Relaxed structures from a DFT study of the etch step (*Ge)(*GeH)(*Si)Si(OH) + HF(g) + H2O(g) → (*Ge)(*GeH)SiF(OH) + *SiH + H2O(g) (HF breaking the Si-Si back bond, with H2O as the proton's relay) on Si0.5Ge0.5(100), with OH on each dimer's Si and H on its Ge, on alternate sides of the row

They can include metastable forms, forms that only their symmetry keeps from distorting, and reference structures, such as a clean host or a free molecule. Many lattices were held, and may come from another functional. Learned potentials proposed many of the starting structures, and made any amorphous part.

A slab (1 F, 28 Ge, 27 H, 5 O and 28 Si atoms), relaxed in r2SCAN+rVV10 with the first 32 atoms held:
89
Lattice="11.0667 0 0 0 11.0667 0 0 0 27.5" pbc="T T F"
H 3.598 0.842 6.015
H 9.121 0.841 6.005
H 4.704 1.916 6.021
H 10.257 1.954 6.036
H 0.807 3.582 6.037
H 6.372 3.599 6.017
H 1.93 4.685 6.029
H 7.483 4.721 6.046
H 9.133 6.326 6.044
H 3.584 6.371 6
H 4.724 7.489 6.036
H 10.237 7.505 6.044
H 0.831 9.102 6.049
H 6.342 9.119 6.042
H 1.928 10.234 6.017
H 7.467 10.225 6.018
Ge 2.767 0 6.959
Ge 8.3 0 6.959
Si 0 2.767 6.959
Ge 5.533 2.767 6.959
Ge 2.767 5.533 6.959
Si 8.3 5.533 6.959
Si 0 8.3 6.959
Si 5.533 8.3 6.959
Si 1.383 1.383 8.343
Ge 6.917 1.383 8.343
Si 4.15 4.15 8.343
Ge 9.683 4.15 8.343
Si 1.383 6.917 8.343
Si 6.917 6.917 8.343
Ge 4.15 9.683 8.343
Ge 9.683 9.683 8.343
Si 2.721 2.809 9.676
Si 0.047 5.515 9.703
Ge 5.548 5.523 9.727
Ge 2.757 8.274 9.74
Si 8.253 8.302 9.685
Si 5.542 11.059 9.712
Ge 0.002 0.044 9.768
Ge 8.334 2.741 9.804
Ge 4.125 1.4 11.001
Ge 9.661 6.907 10.993
Si 1.354 4.126 11.126
Si 6.94 4.167 11.101
Si 1.413 9.702 11.063
Si 9.717 1.389 11.244
Ge 4.15 6.889 11.213
Ge 6.906 9.679 11.151
Ge 5.556 2.761 12.413
Si 8.326 5.532 12.408
Ge 0.009 8.31 12.367
Si 2.783 11.054 12.373
Si 0.027 2.773 12.582
Ge 2.741 5.439 12.617
Si 5.511 8.334 12.595
Ge 8.306 0.001 12.65
Si 6.793 6.714 13.739
Si 1.446 1.29 13.803
Ge 9.585 4.163 13.931
Ge 1.338 6.971 13.913
Si 9.812 9.643 13.887
Si 4.094 9.766 13.862
Ge 6.877 1.471 14
Ge 4.21 4.028 13.989
H 7.562 7.601 14.845
Si 5.021 0.451 15.114
Si 10.653 5.922 15.147
Ge 2.258 8.884 15.129
Si 0.509 10.619 15.074
Ge 3.237 2.131 15.151
Ge 7.616 3.451 15.252
Si 5.673 5.381 15.335
Ge 9.163 7.866 15.343
F 4.374 6.46 15.567
H 4.993 7.985 16.468
H 2.803 2.455 16.604
H 8.198 2.922 16.6
H 2.632 8.547 16.594
O 11.065 11.04 16.595
O 0.007 5.387 16.655
O 5.388 11.03 16.678
H 8.702 8.234 16.768
O 6.207 5.436 16.899
O 5.813 8.266 16.899
H 5.721 9.226 17.013
H 0.502 0.656 17.05
H 0.685 5.883 17.124
H 5.884 0.605 17.199
H 6.019 6.29 17.326

A slab (1 F, 28 Ge, 27 H, 5 O and 28 Si atoms), relaxed in r2SCAN+rVV10 with the first 32 atoms held:
89
Lattice="11.0667 0 0 0 11.0667 0 0 0 27.5" pbc="T T F"
H 3.598 0.842 6.015
H 9.121 0.841 6.005
H 4.704 1.916 6.021
H 10.257 1.954 6.036
H 0.807 3.582 6.037
H 6.372 3.599 6.017
H 1.93 4.685 6.029
H 7.483 4.721 6.046
H 9.133 6.326 6.044
H 3.584 6.371 6
H 4.724 7.489 6.036
H 10.237 7.505 6.044
H 0.831 9.102 6.049
H 6.342 9.119 6.042
H 1.928 10.234 6.017
H 7.467 10.225 6.018
Ge 2.767 0 6.959
Ge 8.3 0 6.959
Si 0 2.767 6.959
Ge 5.533 2.767 6.959
Ge 2.767 5.533 6.959
Si 8.3 5.533 6.959
Si 0 8.3 6.959
Si 5.533 8.3 6.959
Si 1.383 1.383 8.343
Ge 6.917 1.383 8.343
Si 4.15 4.15 8.343
Ge 9.683 4.15 8.343
Si 1.383 6.917 8.343
Si 6.917 6.917 8.343
Ge 4.15 9.683 8.343
Ge 9.683 9.683 8.343
Si 2.729 2.805 9.678
Si 0.053 5.515 9.71
Ge 5.54 5.532 9.722
Ge 2.755 8.275 9.737
Si 8.255 8.302 9.687
Si 5.541 11.059 9.724
Ge 0.002 0.041 9.765
Ge 8.318 2.746 9.794
Ge 4.123 1.402 11.021
Ge 9.656 6.9 10.998
Si 1.377 4.129 11.133
Si 6.936 4.179 11.088
Si 1.412 9.698 11.059
Si 9.697 1.388 11.221
Ge 4.182 6.931 11.213
Ge 6.889 9.654 11.161
Ge 5.534 2.81 12.422
Si 8.259 5.579 12.404
Ge 11.062 8.317 12.366
Si 2.789 11.028 12.375
Si 0.018 2.762 12.542
Ge 2.767 5.495 12.609
Ge 8.3 11.052 12.628
Si 5.556 8.294 12.666
Si 1.381 1.241 13.753
Ge 9.635 4.231 13.838
Si 6.652 6.53 13.84
Ge 1.343 6.992 13.915
Si 9.76 9.607 13.893
Si 4.115 9.76 13.887
Ge 6.832 1.434 13.961
Ge 4.17 4.065 14.028
H 7.546 7.224 15.013
Si 4.947 0.503 15.128
Ge 3.13 2.131 15.083
Si 10.658 5.949 15.139
Ge 2.261 8.9 15.138
Si 0.464 10.591 15.063
Ge 7.902 3.232 15.227
Ge 9.091 7.816 15.315
Si 5.875 4.526 15.675
O 5.887 8.613 16.199
H 2.677 2.425 16.541
H 8.46 2.733 16.58
O 11.052 5.348 16.635
H 2.613 8.538 16.603
O 11.055 11.065 16.582
O 5.295 0.165 16.728
F 5.738 5.818 16.671
H 5.67 7.803 16.675
O 5.461 3.352 16.842
H 8.755 8.205 16.771
H 5.698 9.362 16.784
H 0.523 0.684 16.996
H 5.575 0.964 17.198
H 0.488 5.929 17.214
H 4.737 3.606 17.428

A slab (1 F, 28 Ge, 27 H, 5 O and 28 Si atoms), relaxed in r2SCAN+rVV10 with the first 32 atoms held:
89
Lattice="11.0667 0 0 0 11.0667 0 0 0 27.5" pbc="T T F"
H 3.598 0.842 6.015
H 9.121 0.841 6.005
H 4.704 1.916 6.021
H 10.257 1.954 6.036
H 0.807 3.582 6.037
H 6.372 3.599 6.017
H 1.93 4.685 6.029
H 7.483 4.721 6.046
H 9.133 6.326 6.044
H 3.584 6.371 6
H 4.724 7.489 6.036
H 10.237 7.505 6.044
H 0.831 9.102 6.049
H 6.342 9.119 6.042
H 1.928 10.234 6.017
H 7.467 10.225 6.018
Ge 2.767 0 6.959
Ge 8.3 0 6.959
Si 0 2.767 6.959
Ge 5.533 2.767 6.959
Ge 2.767 5.533 6.959
Si 8.3 5.533 6.959
Si 0 8.3 6.959
Si 5.533 8.3 6.959
Si 1.383 1.383 8.343
Ge 6.917 1.383 8.343
Si 4.15 4.15 8.343
Ge 9.683 4.15 8.343
Si 1.383 6.917 8.343
Si 6.917 6.917 8.343
Ge 4.15 9.683 8.343
Ge 9.683 9.683 8.343
Si 5.535 0.008 9.711
Si 2.728 2.809 9.686
Si 0.069 5.511 9.716
Ge 5.533 5.529 9.723
Ge 2.757 8.265 9.745
Si 8.26 8.294 9.682
Ge 0.001 0.042 9.762
Ge 8.318 2.743 9.791
Ge 4.122 1.409 11.03
Ge 9.668 6.892 10.994
Si 6.92 4.163 11.082
Si 1.402 9.69 11.054
Ge 6.899 9.684 11.118
Si 9.705 1.398 11.218
Si 1.397 4.135 11.167
Ge 4.175 6.912 11.233
Si 8.257 5.55 12.367
Ge 11.06 8.313 12.376
Si 2.764 11.038 12.36
Ge 5.547 2.796 12.452
Si 0.009 2.776 12.558
Si 5.533 8.364 12.589
Ge 8.336 11.028 12.603
Ge 2.781 5.491 12.695
Si 1.365 1.24 13.759
Si 7.009 6.963 13.765
Si 4.061 9.737 13.848
Ge 6.838 1.356 13.939
Ge 9.608 4.238 13.859
Si 9.749 9.587 13.91
Ge 1.286 6.972 13.958
Ge 4.226 4.026 14.12
H 6.124 6.037 14.52
Si 4.958 0.41 15.108
Ge 3.149 2.064 15.086
Ge 8.789 7.776 15.136
Ge 2.226 8.89 15.139
Si 0.442 10.589 15.064
Ge 7.955 3.089 15.249
Si 10.512 6.03 15.157
Si 5.893 4.151 15.926
O 5.471 8.255 16.133
H 8.584 2.527 16.546
O 11.039 0.005 16.583
H 2.707 2.346 16.56
H 8.376 8.154 16.574
H 2.596 8.577 16.606
O 10.846 5.475 16.686
H 5.687 7.495 16.685
H 5.564 9.049 16.681
O 5.334 11.024 16.672
F 5.965 5.508 16.808
H 0.538 0.656 17.012
O 5.442 3.006 17.049
H 5.676 0.699 17.189
H 0.091 6.128 17.32
H 4.531 3.046 17.366

A slab (1 F, 28 Ge, 27 H, 5 O and 28 Si atoms), relaxed in r2SCAN+rVV10 with the first 32 atoms held:
89
Lattice="11.0667 0 0 0 11.0667 0 0 0 27.5" pbc="T T F"
H 3.598 0.842 6.015
H 9.121 0.841 6.005
H 4.704 1.916 6.021
H 10.257 1.954 6.036
H 0.807 3.582 6.037
H 6.372 3.599 6.017
H 1.93 4.685 6.029
H 7.483 4.721 6.046
H 9.133 6.326 6.044
H 3.584 6.371 6
H 4.724 7.489 6.036
H 10.237 7.505 6.044
H 0.831 9.102 6.049
H 6.342 9.119 6.042
H 1.928 10.234 6.017
H 7.467 10.225 6.018
Ge 2.767 0 6.959
Ge 8.3 0 6.959
Si 0 2.767 6.959
Ge 5.533 2.767 6.959
Ge 2.767 5.533 6.959
Si 8.3 5.533 6.959
Si 0 8.3 6.959
Si 5.533 8.3 6.959
Si 1.383 1.383 8.343
Ge 6.917 1.383 8.343
Si 4.15 4.15 8.343
Ge 9.683 4.15 8.343
Si 1.383 6.917 8.343
Si 6.917 6.917 8.343
Ge 4.15 9.683 8.343
Ge 9.683 9.683 8.343
Si 2.719 2.815 9.672
Si 0.048 5.52 9.703
Ge 5.547 5.519 9.728
Ge 2.759 8.274 9.748
Si 8.251 8.304 9.689
Si 5.545 11.049 9.715
Ge 11.064 0.047 9.762
Ge 8.336 2.737 9.795
Ge 4.115 1.393 10.985
Ge 9.656 6.902 10.994
Si 1.362 4.138 11.129
Si 6.946 4.154 11.089
Si 1.394 9.701 11.057
Si 9.718 1.396 11.239
Ge 4.174 6.905 11.223
Ge 6.896 9.668 11.17
Ge 5.535 2.762 12.396
Si 8.289 5.54 12.391
Ge 11.042 8.335 12.371
Si 2.762 11.061 12.351
Si 0.036 2.78 12.572
Ge 2.731 5.491 12.618
Si 5.543 8.292 12.649
Ge 8.328 11.054 12.638
Si 1.444 1.303 13.799
Si 4.066 9.756 13.814
Ge 9.658 4.239 13.893
Si 6.992 6.836 13.873
Ge 1.298 7.001 13.922
Si 9.745 9.602 13.923
Ge 6.836 1.417 13.973
Ge 4.216 4.077 13.971
Si 0.445 10.644 15.05
Si 4.983 0.398 15.112
Si 6.064 5.067 15.148
Ge 2.209 8.939 15.103
Ge 3.251 2.155 15.151
Ge 7.79 3.318 15.185
Si 10.593 6.039 15.186
Ge 8.816 7.758 15.161
O 11.026 0.029 16.571
H 2.81 2.481 16.602
H 8.18 2.974 16.642
H 8.373 8.154 16.591
H 2.542 8.692 16.587
O 5.306 10.786 16.616
O 5.702 5.508 16.707
O 11.065 5.58 16.699
H 4.757 5.479 16.938
H 0.877 5.865 16.984
H 0.546 0.615 17.059
H 5.784 0.265 17.25
H 4.953 8.933 17.214
F 3.155 6.305 17.288
H 5.626 7.519 17.307
H 3.72 7.106 17.416
O 4.877 8.05 17.619

A slab (1 F, 28 Ge, 27 H, 5 O and 28 Si atoms), relaxed in r2SCAN+rVV10 with the first 32 atoms held:
89
Lattice="11.0667 0 0 0 11.0667 0 0 0 27.5" pbc="T T F"
H 3.598 0.842 6.015
H 9.121 0.841 6.005
H 4.704 1.916 6.021
H 10.257 1.954 6.036
H 0.807 3.582 6.037
H 6.372 3.599 6.017
H 1.93 4.685 6.029
H 7.483 4.721 6.046
H 9.133 6.326 6.044
H 3.584 6.371 6
H 4.724 7.489 6.036
H 10.237 7.505 6.044
H 0.831 9.102 6.049
H 6.342 9.119 6.042
H 1.928 10.234 6.017
H 7.467 10.225 6.018
Ge 2.767 0 6.959
Ge 8.3 0 6.959
Si 0 2.767 6.959
Ge 5.533 2.767 6.959
Ge 2.767 5.533 6.959
Si 8.3 5.533 6.959
Si 0 8.3 6.959
Si 5.533 8.3 6.959
Si 1.383 1.383 8.343
Ge 6.917 1.383 8.343
Si 4.15 4.15 8.343
Ge 9.683 4.15 8.343
Si 1.383 6.917 8.343
Si 6.917 6.917 8.343
Ge 4.15 9.683 8.343
Ge 9.683 9.683 8.343
Si 2.717 2.813 9.675
Si 0.042 5.524 9.709
Ge 5.537 5.528 9.721
Ge 2.754 8.277 9.745
Si 8.253 8.303 9.694
Si 5.549 11.047 9.715
Ge 0.004 0.043 9.763
Ge 8.339 2.739 9.791
Ge 4.109 1.379 10.982
Ge 9.656 6.908 11.014
Si 1.353 4.135 11.132
Si 6.941 4.163 11.066
Si 1.395 9.695 11.068
Si 9.729 1.401 11.232
Ge 4.16 6.908 11.22
Ge 6.904 9.671 11.177
Ge 5.541 2.762 12.357
Si 8.268 5.54 12.389
Ge 11.049 8.336 12.402
Si 2.77 11.046 12.364
Ge 8.354 -0.001 12.634
Si 0.039 2.772 12.587
Ge 2.707 5.498 12.617
Si 5.53 8.295 12.637
Si 1.465 1.294 13.815
Si 4.077 9.744 13.834
Ge 6.849 1.435 13.932
Ge 4.202 4.058 13.918
Ge 9.639 4.24 13.886
Si 6.966 6.848 13.865
Ge 1.285 6.99 13.969
Si 9.777 9.64 13.95
Si 5.04 0.393 15.089
Ge 3.315 2.12 15.118
Si 5.997 5.078 15.107
Ge 8.776 7.811 15.135
Si 0.49 10.659 15.122
Ge 7.755 3.343 15.18
Si 10.5 6.071 15.18
Ge 2.249 8.906 15.159
O 0.066 0.129 16.627
H 2.99 2.388 16.601
H 8.148 2.991 16.639
O 5.347 5.47 16.607
H 8.346 8.161 16.579
H 2.679 8.543 16.602
O 5.403 10.893 16.606
O 10.824 5.701 16.759
H 0.389 1.002 16.887
H 10.902 4.753 16.968
H 3.415 5.056 17.096
H 5.914 0.405 17.18
F 0.737 3.221 17.207
H 2.012 5.748 17.19
H 5.894 5.989 17.206
H 1.54 3.788 17.275
O 2.505 4.95 17.425

A slab (1 F, 28 Ge, 27 H, 5 O and 28 Si atoms), relaxed in r2SCAN+rVV10 with the first 32 atoms held:
89
Lattice="11.0667 0 0 0 11.0667 0 0 0 27.5" pbc="T T F"
H 3.598 0.842 6.015
H 9.121 0.841 6.005
H 4.704 1.916 6.021
H 10.257 1.954 6.036
H 0.807 3.582 6.037
H 6.372 3.599 6.017
H 1.93 4.685 6.029
H 7.483 4.721 6.046
H 9.133 6.326 6.044
H 3.584 6.371 6
H 4.724 7.489 6.036
H 10.237 7.505 6.044
H 0.831 9.102 6.049
H 6.342 9.119 6.042
H 1.928 10.234 6.017
H 7.467 10.225 6.018
Ge 2.767 0 6.959
Ge 8.3 0 6.959
Si 0 2.767 6.959
Ge 5.533 2.767 6.959
Ge 2.767 5.533 6.959
Si 8.3 5.533 6.959
Si 0 8.3 6.959
Si 5.533 8.3 6.959
Si 1.383 1.383 8.343
Ge 6.917 1.383 8.343
Si 4.15 4.15 8.343
Ge 9.683 4.15 8.343
Si 1.383 6.917 8.343
Si 6.917 6.917 8.343
Ge 4.15 9.683 8.343
Ge 9.683 9.683 8.343
Si 2.719 2.813 9.674
Si 0.055 5.514 9.705
Ge 5.533 5.531 9.727
Ge 2.752 8.279 9.745
Si 8.257 8.301 9.687
Si 5.543 11.055 9.717
Ge 0.002 0.041 9.766
Ge 8.334 2.74 9.791
Ge 4.109 1.394 10.996
Ge 9.668 6.903 10.993
Si 1.368 4.131 11.139
Si 6.935 4.16 11.074
Si 1.397 9.696 11.073
Si 9.724 1.404 11.231
Ge 4.151 6.911 11.226
Ge 6.902 9.67 11.161
Ge 5.527 2.782 12.394
Si 8.291 5.535 12.366
Ge 11.058 8.314 12.395
Si 2.764 11.057 12.371
Ge 8.338 0 12.622
Si 0.041 2.77 12.583
Ge 2.719 5.491 12.639
Si 5.531 8.304 12.625
Si 1.458 1.301 13.832
Si 6.981 6.847 13.819
Si 4.089 9.763 13.832
Ge 6.831 1.42 13.944
Ge 9.659 4.245 13.878
Si 9.765 9.628 13.912
Ge 4.201 4.074 13.995
Ge 1.273 6.959 13.985
Si 5.003 0.417 15.127
Si 6.083 5.075 15.096
Ge 8.767 7.808 15.109
Ge 2.247 8.901 15.107
Si 0.483 10.628 15.085
Ge 3.263 2.147 15.183
Ge 7.792 3.312 15.152
Si 10.48 6.072 15.218
H 8.316 8.177 16.545
O 0.13 0.118 16.606
H 2.847 2.455 16.632
H 8.163 2.996 16.622
H 2.653 8.626 16.586
O 5.371 10.888 16.633
O 5.685 5.542 16.668
O 10.659 5.782 16.814
H 0.303 5.178 17.128
H 6.408 5.921 17.182
H 10.782 10.567 17.215
H 5.672 0.453 17.292
H 4.154 5.935 17.315
H 2.986 6.971 17.283
F 1.629 4.387 17.633
H 2.327 5.098 17.674
O 3.287 6.161 17.721

A slab (1 F, 28 Ge, 27 H, 5 O and 28 Si atoms), relaxed in r2SCAN+rVV10 with the first 32 atoms held:
89
Lattice="11.0667 0 0 0 11.0667 0 0 0 27.5" pbc="T T F"
H 3.598 0.842 6.015
H 9.121 0.841 6.005
H 4.704 1.916 6.021
H 10.257 1.954 6.036
H 0.807 3.582 6.037
H 6.372 3.599 6.017
H 1.93 4.685 6.029
H 7.483 4.721 6.046
H 9.133 6.326 6.044
H 3.584 6.371 6
H 4.724 7.489 6.036
H 10.237 7.505 6.044
H 0.831 9.102 6.049
H 6.342 9.119 6.042
H 1.928 10.234 6.017
H 7.467 10.225 6.018
Ge 2.767 0 6.959
Ge 8.3 0 6.959
Si 0 2.767 6.959
Ge 5.533 2.767 6.959
Ge 2.767 5.533 6.959
Si 8.3 5.533 6.959
Si 0 8.3 6.959
Si 5.533 8.3 6.959
Si 1.383 1.383 8.343
Ge 6.917 1.383 8.343
Si 4.15 4.15 8.343
Ge 9.683 4.15 8.343
Si 1.383 6.917 8.343
Si 6.917 6.917 8.343
Ge 4.15 9.683 8.343
Ge 9.683 9.683 8.343
Si 2.719 2.814 9.672
Si 0.049 5.52 9.703
Ge 5.546 5.52 9.728
Ge 2.758 8.274 9.748
Si 8.252 8.303 9.689
Si 5.545 11.05 9.716
Ge 11.064 0.046 9.762
Ge 8.335 2.737 9.794
Ge 4.113 1.393 10.986
Ge 9.658 6.902 10.993
Si 1.363 4.136 11.13
Si 6.945 4.154 11.088
Si 1.394 9.7 11.058
Si 9.718 1.396 11.238
Ge 4.172 6.904 11.224
Ge 6.898 9.667 11.17
Ge 5.533 2.763 12.396
Si 8.29 5.539 12.387
Ge 11.043 8.334 12.373
Si 2.761 11.06 12.352
Si 0.037 2.778 12.572
Ge 2.732 5.488 12.62
Si 5.544 8.29 12.646
Ge 8.331 11.052 12.637
Si 1.445 1.299 13.802
Si 4.067 9.753 13.813
Ge 9.658 4.237 13.889
Si 6.991 6.833 13.869
Ge 1.296 6.995 13.923
Si 9.748 9.601 13.926
Ge 6.837 1.416 13.968
Ge 4.217 4.076 13.976
Si 4.986 0.395 15.108
Si 6.068 5.065 15.148
Ge 2.215 8.929 15.102
Si 0.452 10.637 15.055
Ge 3.254 2.15 15.152
Ge 7.79 3.316 15.18
Si 10.586 6.038 15.185
Ge 8.813 7.756 15.156
O 11.045 0.013 16.582
H 2.816 2.469 16.606
H 8.183 2.973 16.636
H 8.372 8.147 16.587
H 2.549 8.683 16.586
O 5.309 10.784 16.614
O 5.724 5.504 16.711
O 11.043 5.588 16.706
H 4.779 5.501 16.949
H 0.852 5.874 16.998
H 0.561 0.609 17.063
H 5.794 0.261 17.244
H 4.99 8.956 17.207
F 3.203 6.324 17.306
H 5.675 7.546 17.296
H 3.769 7.127 17.424
O 4.923 8.071 17.612

A slab (1 F, 28 Ge, 25 H, 4 O and 28 Si atoms), relaxed in r2SCAN+rVV10 with the first 32 atoms held:
86
Lattice="11.0667 0 0 0 11.0667 0 0 0 27.5" pbc="T T F"
H 3.598 0.842 6.015
H 9.121 0.841 6.005
H 4.704 1.916 6.021
H 10.257 1.954 6.036
H 0.807 3.582 6.037
H 6.372 3.599 6.017
H 1.93 4.685 6.029
H 7.483 4.721 6.046
H 9.133 6.326 6.044
H 3.584 6.371 6
H 4.724 7.489 6.036
H 10.237 7.505 6.044
H 0.831 9.102 6.049
H 6.342 9.119 6.042
H 1.928 10.234 6.017
H 7.467 10.225 6.018
Ge 2.767 0 6.959
Ge 8.3 0 6.959
Si 0 2.767 6.959
Ge 5.533 2.767 6.959
Ge 2.767 5.533 6.959
Si 8.3 5.533 6.959
Si 0 8.3 6.959
Si 5.533 8.3 6.959
Si 1.383 1.383 8.343
Ge 6.917 1.383 8.343
Si 4.15 4.15 8.343
Ge 9.683 4.15 8.343
Si 1.383 6.917 8.343
Si 6.917 6.917 8.343
Ge 4.15 9.683 8.343
Ge 9.683 9.683 8.343
Si 5.535 0.009 9.71
Si 2.727 2.809 9.686
Si 0.069 5.51 9.715
Ge 5.533 5.529 9.723
Ge 2.755 8.265 9.744
Si 8.262 8.293 9.68
Ge 0.001 0.042 9.764
Ge 8.319 2.742 9.79
Ge 4.124 1.41 11.029
Ge 9.672 6.893 10.993
Si 6.918 4.158 11.079
Si 1.4 9.687 11.056
Ge 6.909 9.694 11.113
Si 9.707 1.401 11.22
Si 1.395 4.132 11.167
Ge 4.168 6.908 11.232
Si 8.265 5.54 12.358
Ge 11.062 8.31 12.382
Si 2.761 11.042 12.358
Ge 5.546 2.793 12.453
Si 0.011 2.775 12.564
Si 5.535 8.371 12.57
Ge 8.341 11.034 12.609
Ge 2.776 5.484 12.697
Si 7.011 6.962 13.734
Si 1.374 1.243 13.768
Si 4.071 9.75 13.839
Ge 6.835 1.357 13.944
Ge 9.607 4.237 13.868
Si 9.754 9.59 13.915
Ge 1.28 6.965 13.968
Ge 4.226 4.027 14.115
H 6.1 6.071 14.499
Si 4.963 0.409 15.131
Ge 3.158 2.069 15.094
Ge 8.766 7.789 15.135
Ge 2.241 8.881 15.132
Si 0.455 10.586 15.072
Si 10.494 6.038 15.171
Ge 7.941 3.098 15.251
Si 5.886 4.184 15.924
H 8.574 2.539 16.546
H 2.699 2.357 16.557
H 8.302 8.176 16.553
H 2.649 8.56 16.59
O 11.055 11.052 16.595
O 10.82 5.484 16.7
F 5.946 5.561 16.747
O 5.324 11.023 16.68
H 0.58 0.586 17.059
O 5.435 3.053 17.056
H 5.647 0.693 17.214
H 11.042 6.143 17.365
H 4.575 3.176 17.476
